Relaxed surfaces of CdSnAs2 (I-42d)

Miller indices refer to the conventional cell with roughly a = 6.1 Å, c = 12.0 Å. A slab's termination, or an adsorbate's site, needn't be the most stable one. Unless it was free, the lattice is the bulk crystal's, which may come from another functional.

A (323) slab (28 As, 14 Cd and 14 Sn atoms), relaxed in r2SCAN+rVV10 with the first 22 atoms held:
56
Lattice="11.3712 0 0 -4.6493 12.6069 0 0 0 25.0989" pbc="T T F"
Sn 9.726 0.877 10.494
As 6.55 4.717 10.709
Cd 5.686 2.225 10.885
As 2.523 6.059 11.067
Cd 1.645 3.574 11.275
As -1.545 7.385 11.451
Sn 8.975 4.922 11.665
As 5.772 8.741 11.873
Sn 4.934 6.271 12.055
As 1.758 10.111 12.27
Cd 0.894 7.619 12.446
As -2.269 11.452 12.628
Cd -3.147 8.967 12.836
As 9.684 0.172 13.012
Sn 4.183 10.316 13.226
As 5.63 1.527 13.434
Sn 0.143 11.664 13.616
As 1.616 2.898 13.83
Cd 0.751 0.406 14.007
As 8.96 4.239 14.189
Cd 8.082 1.754 14.397
As 4.892 5.565 14.573
As 4.453 5.449 7.189
As 8.148 7.983 7.379
As 0.759 7.209 7.488
Sn 4.556 2.852 7.641
Cd 6.692 6.141 8.444
Cd -0.006 5.042 8.55
Cd 6.762 9.799 8.577
As -0.407 10.793 8.715
Sn 3.116 7.067 8.775
As -4.443 12.41 8.889
Sn -1.194 8.32 8.968
As 7.445 1.018 9.259
As 4.408 9.306 9.731
As 3.263 2.141 9.826
Cd 1.953 11.283 9.922
Sn -2.111 12.224 10.081
As -0.797 3.387 10.32
Sn 3.957 3.077 14.881
As 0.614 7.052 15.041
Cd 7.413 6.116 15.101
Sn 0.071 4.494 15.166
Cd 3.134 7.31 15.429
As 8.155 8.541 15.444
As 4.145 9.694 15.766
As 0.161 11.059 16.175
As -3.992 12.024 16.516
Cd 2.725 11.771 16.556
Sn -0.848 8.57 16.726
Cd 3.095 0.302 16.907
Sn 10.568 1.387 17.143
As 8.047 1.602 17.135
Sn 6.423 9.612 17.18
As 3.143 2.874 17.442
As 0.749 3.504 17.582

A (323) slab (28 As, 14 Cd and 14 Sn atoms), relaxed in r2SCAN+rVV10 with the first 20 atoms held:
56
Lattice="11.3712 0 0 -4.6493 12.6069 0 0 0 25.0926" pbc="T T F"
As 1.021 9.698 10.67
Cd 0.143 7.213 10.878
As -3.047 11.025 11.054
Sn 7.473 8.562 11.268
As 4.27 12.38 11.476
Sn 3.432 9.91 11.659
As 4.906 1.144 11.873
Cd -0.609 11.259 12.049
As 0.878 2.485 12.231
Cd 0 0 12.439
As 8.182 3.811 12.615
Sn 7.33 1.348 12.829
As 4.128 5.167 13.037
Sn 3.29 2.697 13.22
As 0.114 6.537 13.434
Cd -0.751 4.045 13.61
As 7.457 7.879 13.792
Cd 6.579 5.394 14
As 3.39 9.205 14.176
Sn 2.539 6.742 14.39
As -1.24 10.688 7.061
As 6.129 11.86 7.183
As 6.732 0.601 7.804
Cd -1.827 8.525 8.221
As 2.504 1.843 8.303
As 9.917 3.135 8.545
Cd 5.454 9.897 8.543
Sn 0.847 11.182 8.54
Sn -3.034 12.031 8.569
As 5.88 4.435 8.71
Cd 9.198 0.601 8.902
Cd 4.979 2.033 9.304
As 1.702 5.768 9.359
Sn 0.9 3.346 9.72
Sn 8.094 4.299 9.99
As -2.356 6.856 10.04
Cd 4.129 5.51 10.332
As 4.987 8.202 10.378
As -0.92 10.688 14.655
Sn -1.523 8.153 14.759
Cd 5.905 9.561 15.135
Cd 1.604 10.871 15.051
As 6.598 12.095 15.062
As 7.501 0.561 15.345
As 2.988 1.928 15.751
Cd 5.497 1.925 16.074
As -0.707 3.382 16.25
Sn -2.492 12.019 16.423
Cd 1.841 4.101 16.646
As 6.474 4.374 16.605
Sn 9.745 0.791 16.836
Sn 8.894 5.104 16.873
As 2.614 6.57 17.049
Sn 5.225 6.545 17.098
As -2.3 7.649 17.37
As 6.784 8.497 17.602

A (116) slab (24 As, 12 Cd and 12 Sn atoms), relaxed in r2SCAN+rVV10 with the first 16 atoms held:
48
Lattice="8.6495 0 0 0 14.287 0 0 0 23.8942" pbc="T T F"
Cd 0 6.432 10.812
Sn 4.325 6.432 10.812
Cd 2.162 13.576 10.812
Sn 6.487 13.576 10.812
As 2.145 1.895 11.257
As 6.505 1.863 11.272
As 0.018 9.038 11.257
As 4.307 9.006 11.272
Sn 0 2.505 12.622
Cd 4.325 2.505 12.622
Sn 2.162 9.648 12.622
Cd 6.487 9.648 12.622
As 4.342 5.111 13.068
As 8.632 5.079 13.083
As 2.18 12.222 13.083
As 6.469 12.254 13.068
As 0.086 2.943 7.308
As 2.076 10.087 7.308
As 4.281 2.738 7.482
As 6.531 9.881 7.482
Sn 5.296 0.402 7.56
Sn 5.516 7.545 7.56
Cd 8.309 0.497 7.835
Cd 2.503 7.641 7.835
Sn 2.12 3.101 8.893
Cd 6.582 3.264 8.873
Sn 0.043 10.245 8.893
Cd 4.23 10.407 8.873
As 6.476 5.892 9.42
As 4.336 13.035 9.42
As 2.166 5.696 9.516
As 8.646 12.84 9.516
Sn 6.438 5.537 14.496
Cd 2.179 5.645 14.507
Sn 4.374 12.68 14.496
Cd 8.632 12.788 14.507
As 4.523 0.99 14.851
As 6.289 8.133 14.851
As 0.157 1.227 14.987
As 2.005 8.37 14.987
Sn 2.484 2.229 15.744
Sn 8.328 9.373 15.744
Cd 6.576 2.3 15.892
Cd 4.236 9.443 15.892
As 3.173 4.475 16.789
As 5.633 4.532 16.844
As 7.639 11.618 16.789
As 5.179 11.675 16.844

A (321) slab (28 As, 14 Cd and 14 Sn atoms), relaxed in r2SCAN+rVV10 with the first 22 atoms held:
56
Lattice="7.3817 0 0 2.0945 18.0497 0 0 0 26.7801" pbc="T T F"
As 4.694 11.041 11.193
Sn 1.157 2.885 11.389
As 6.07 3.726 11.578
Cd 4.628 13.611 11.809
As 2.139 14.48 12.005
Cd 6.005 6.287 12.229
As 3.516 7.148 12.459
Sn 2.095 17.013 12.648
As 7.008 17.846 12.872
Sn 3.471 9.69 13.068
As 8.384 10.531 13.258
Cd 4.848 2.366 13.488
As 2.359 3.235 13.684
Cd 8.319 13.093 13.908
As 5.83 13.953 14.139
Sn 2.314 5.769 14.328
As 7.227 6.602 14.552
Sn 5.785 16.495 14.748
As 3.317 17.336 14.937
Cd 7.162 9.172 15.168
As 4.673 10.041 15.364
Cd 1.157 1.848 15.588
As 5.651 4.828 7.255
As 3.246 8.176 7.804
Cd 0.642 4.454 8.018
As 4.599 0.821 8.25
Sn 5.438 7.156 8.457
As 8.138 11.557 8.941
Cd 6.846 0.373 9.219
Cd 3.105 10.367 9.243
Sn 4.875 3.196 9.256
As 5.619 14.864 9.589
As 2.519 4.305 9.68
Cd 2.422 6.986 10.065
Sn 7.832 13.853 10.137
As 7.209 7.656 10.273
Cd 6.045 17.325 10.417
As 1.403 0.298 10.834
Sn 7.16 10.21 10.958
As 6.049 2.705 15.837
Sn 4.63 12.553 16.103
As 2.081 13.288 16.298
Cd 9.084 15.856 16.411
Sn 5.977 5.253 16.451
As 3.528 6.135 16.632
Sn 4.32 1.329 17.187
As 6.724 16.785 17.183
As 1.271 9.611 17.326
Cd 3.695 8.67 17.391
Cd 1.882 4.574 17.988
As 2.093 1.975 18.147
Sn 8.485 11.998 18.52
As 5.719 12.17 18.536
Sn 6.886 8.293 18.558
As 6.96 5.667 18.841
As 5.044 9.945 19.341

A (211) slab (32 As, 16 Cd and 16 Sn atoms), relaxed in r2SCAN+rVV10 with the first 24 atoms held:
64
Lattice="11.3712 0 0 0.2851 14.7606 0 0 0 25.0457" pbc="T T F"
As 4.128 4.923 10.556
As 4.27 12.304 10.556
Cd 10.62 3.706 10.878
Cd 10.763 11.086 10.878
As 11.485 6.179 11.233
As 11.627 13.559 11.233
Cd 6.579 4.941 11.545
Cd 6.722 12.322 11.545
As 7.315 0.034 11.867
As 7.457 7.414 11.867
Sn 2.539 6.177 12.211
Sn 2.681 13.557 12.211
As 3.247 1.249 12.523
As 3.39 8.629 12.523
Sn 9.726 0.032 12.878
Sn 9.869 7.412 12.878
As 10.564 2.485 13.222
As 10.707 9.865 13.222
Cd 5.686 1.267 13.544
Cd 5.828 8.647 13.544
As 6.55 3.74 13.9
As 6.693 11.12 13.9
Cd 1.645 2.502 14.211
Cd 1.787 9.883 14.211
As 0.731 11.74 7.493
Sn 9.225 4.649 7.641
As 8.956 7.31 7.607
As 8.985 0.224 7.685
Sn 9.735 12.475 8.122
As 4.97 1.667 8.346
As 5.185 9.06 8.307
Cd 4.388 14.123 8.821
As 0.898 2.853 8.887
Cd 4.437 6.735 8.864
Cd 11.096 7.606 9.048
As 0.967 9.914 9.095
Cd 11.162 0.559 9.223
Sn 7.36 1.23 9.517
Sn 7.582 8.556 9.463
As 8.123 3.724 9.823
As 8.319 11.088 9.812
Sn 3.119 2.478 10.127
Sn 3.4 9.846 10.142
As 2.516 4.97 14.498
As 2.703 12.408 14.616
Sn 8.998 3.703 14.938
Sn 9.045 11.056 14.952
As 9.926 6.231 15.233
As 9.997 13.507 15.195
Sn 5.216 12.455 15.556
Sn 4.833 4.561 15.728
Cd 1.148 6.811 15.77
As 5.772 7.063 15.79
Cd 1.159 14.223 15.781
As 5.524 0.201 16.016
Cd 8.11 0.505 16.339
Cd 8.201 7.862 16.369
As 0.706 1.86 16.828
Sn 3.477 1.872 16.838
Sn 4.292 8.883 16.777
As 1.771 9.087 16.832
As 9.623 2.471 17.171
As 8.244 10.266 17.397
As 5.845 10.853 17.657
